Relaxed structures from a DFT study of Si on Ir's site in Ir (Fm-3m)

They can include metastable forms and reference structures, such as a clean host or a free molecule. Learned potentials proposed many of the starting structures, and made any amorphous part.

A periodic cell (Ir215Si), relaxed in r2SCAN:
216
Lattice="0 11.5368 11.5368 11.5368 0 11.5368 11.5368 11.5368 0" pbc="T T T"
Si 0 0 0
Ir 1.906 1.906 0
Ir 3.853 3.853 0
Ir 5.768 5.768 0
Ir 7.684 7.684 0
Ir 9.631 9.631 0
Ir 1.906 0 1.906
Ir 0 1.906 1.906
Ir 3.842 1.923 1.923
Ir 1.923 3.842 1.923
Ir 5.77 3.845 1.924
Ir 3.845 5.77 1.924
Ir 7.692 5.767 1.924
Ir 5.767 7.692 1.924
Ir 9.613 7.695 1.923
Ir 7.695 9.613 1.923
Ir 11.537 9.631 1.906
Ir 9.631 11.537 1.906
Ir 1.923 1.923 3.842
Ir 5.77 1.924 3.845
Ir 3.843 3.843 3.843
Ir 7.69 3.846 3.846
Ir 1.924 5.77 3.845
Ir 5.768 5.768 3.846
Ir 9.613 5.767 3.845
Ir 3.846 7.69 3.846
Ir 7.693 7.693 3.843
Ir 5.767 9.613 3.845
Ir 9.613 9.613 3.842
Ir 11.537 11.537 3.84
Ir 3.853 0 3.853
Ir 0 3.853 3.853
Ir 11.537 7.684 3.853
Ir 7.684 11.537 3.853
Ir 5.768 0 5.768
Ir 3.845 1.924 5.77
Ir 7.692 1.924 5.767
Ir 1.924 3.845 5.77
Ir 5.768 3.846 5.768
Ir 9.613 3.845 5.767
Ir 0 5.768 5.768
Ir 3.846 5.768 5.768
Ir 7.691 5.768 5.768
Ir 11.537 5.768 5.768
Ir 1.924 7.692 5.767
Ir 5.768 7.691 5.768
Ir 9.613 7.692 5.77
Ir 13.461 7.692 5.77
Ir 3.845 9.613 5.767
Ir 7.692 9.613 5.77
Ir 11.537 9.615 5.764
Ir 15.382 9.613 5.77
Ir 5.768 11.537 5.768
Ir 9.615 11.537 5.764
Ir 13.459 11.537 5.764
Ir 7.692 13.461 5.77
Ir 11.537 13.459 5.764
Ir 9.613 15.382 5.77
Ir 7.684 0 7.684
Ir 5.767 1.924 7.692
Ir 9.613 1.923 7.695
Ir 3.846 3.846 7.69
Ir 7.693 3.843 7.693
Ir 11.537 3.853 7.684
Ir 1.924 5.767 7.692
Ir 5.768 5.768 7.691
Ir 9.613 5.77 7.692
Ir 13.461 5.77 7.692
Ir 0 7.684 7.684
Ir 3.843 7.693 7.693
Ir 7.69 7.69 7.69
Ir 11.537 7.692 7.692
Ir 1.923 9.613 7.695
Ir 5.77 9.613 7.692
Ir 9.614 9.614 7.691
Ir 13.459 9.614 7.691
Ir 17.304 9.613 7.692
Ir 3.853 11.537 7.684
Ir 7.692 11.537 7.692
Ir 11.537 11.537 7.691
Ir 15.381 11.537 7.692
Ir 5.77 13.461 7.692
Ir 9.614 13.459 7.691
Ir 13.459 13.459 7.691
Ir 11.537 15.381 7.692
Ir 9.613 17.304 7.692
Ir 9.631 0 9.631
Ir 7.695 1.923 9.613
Ir 11.537 1.906 9.631
Ir 5.767 3.845 9.613
Ir 9.613 3.842 9.613
Ir 3.845 5.767 9.613
Ir 7.692 5.77 9.613
Ir 11.537 5.764 9.615
Ir 15.382 5.77 9.613
Ir 1.923 7.695 9.613
Ir 5.77 7.692 9.613
Ir 9.614 7.691 9.614
Ir 13.459 7.691 9.614
Ir 17.304 7.692 9.613
Ir 0 9.631 9.631
Ir 3.842 9.613 9.613
Ir 7.691 9.614 9.614
Ir 11.537 9.614 9.614
Ir 15.383 9.614 9.614
Ir 1.906 11.537 9.631
Ir 5.764 11.537 9.615
Ir 9.614 11.537 9.614
Ir 13.46 11.537 9.614
Ir 17.309 11.537 9.615
Ir 7.691 13.459 9.614
Ir 11.537 13.46 9.614
Ir 15.383 13.459 9.614
Ir 5.77 15.382 9.613
Ir 9.614 15.383 9.614
Ir 13.459 15.383 9.614
Ir 7.692 17.304 9.613
Ir 11.537 17.309 9.615
Ir 9.631 1.906 11.537
Ir 11.537 3.84 11.537
Ir 7.684 3.853 11.537
Ir 5.768 5.768 11.537
Ir 9.615 5.764 11.537
Ir 13.459 5.764 11.537
Ir 3.853 7.684 11.537
Ir 7.692 7.692 11.537
Ir 11.537 7.691 11.537
Ir 15.381 7.692 11.537
Ir 1.906 9.631 11.537
Ir 5.764 9.615 11.537
Ir 9.614 9.614 11.537
Ir 13.46 9.614 11.537
Ir 17.309 9.615 11.537
Ir 3.84 11.537 11.537
Ir 7.691 11.537 11.537
Ir 11.537 11.537 11.537
Ir 15.383 11.537 11.537
Ir 19.234 11.537 11.537
Ir 5.764 13.459 11.537
Ir 9.614 13.46 11.537
Ir 13.46 13.46 11.537
Ir 17.309 13.459 11.537
Ir 7.692 15.381 11.537
Ir 11.537 15.383 11.537
Ir 15.381 15.381 11.537
Ir 9.615 17.309 11.537
Ir 13.459 17.309 11.537
Ir 11.537 19.234 11.537
Ir 7.692 5.77 13.461
Ir 11.537 5.764 13.459
Ir 5.77 7.692 13.461
Ir 9.614 7.691 13.459
Ir 13.459 7.691 13.459
Ir 7.691 9.614 13.459
Ir 11.537 9.614 13.46
Ir 15.383 9.614 13.459
Ir 5.764 11.537 13.459
Ir 9.614 11.537 13.46
Ir 13.46 11.537 13.46
Ir 17.309 11.537 13.459
Ir 7.691 13.459 13.459
Ir 11.537 13.46 13.46
Ir 15.383 13.459 13.459
Ir 19.232 13.46 13.46
Ir 9.614 15.383 13.459
Ir 13.459 15.383 13.459
Ir 17.304 15.382 13.461
Ir 21.15 15.379 13.46
Ir 11.537 17.309 13.459
Ir 15.382 17.304 13.461
Ir 13.46 19.232 13.46
Ir 15.379 21.15 13.46
Ir 9.613 5.77 15.382
Ir 11.537 7.692 15.381
Ir 5.77 9.613 15.382
Ir 9.614 9.614 15.383
Ir 13.459 9.614 15.383
Ir 7.692 11.537 15.381
Ir 11.537 11.537 15.383
Ir 15.381 11.537 15.381
Ir 9.614 13.459 15.383
Ir 13.459 13.459 15.383
Ir 17.304 13.461 15.382
Ir 21.15 13.46 15.379
Ir 11.537 15.381 15.381
Ir 15.383 15.383 15.383
Ir 19.23 15.38 15.38
Ir 13.461 17.304 15.382
Ir 17.305 17.305 15.383
Ir 15.38 19.23 15.38
Ir 19.227 19.227 15.383
Ir 13.46 21.15 15.379
Ir 9.613 7.692 17.304
Ir 7.692 9.613 17.304
Ir 11.537 9.615 17.309
Ir 9.615 11.537 17.309
Ir 13.459 11.537 17.309
Ir 11.537 13.459 17.309
Ir 15.382 13.461 17.304
Ir 13.461 15.382 17.304
Ir 17.305 15.383 17.305
Ir 15.383 17.305 17.305
Ir 19.227 17.305 17.305
Ir 17.305 19.227 17.305
Ir 11.537 11.537 19.234
Ir 13.46 13.46 19.232
Ir 15.38 15.38 19.23
Ir 19.227 15.383 19.227
Ir 17.305 17.305 19.227
Ir 15.383 19.227 19.227
Ir 19.23 19.23 19.23
Ir 21.15 21.15 19.232
Ir 15.379 13.46 21.15
Ir 13.46 15.379 21.15
Ir 21.15 19.232 21.15
Ir 19.232 21.15 21.15
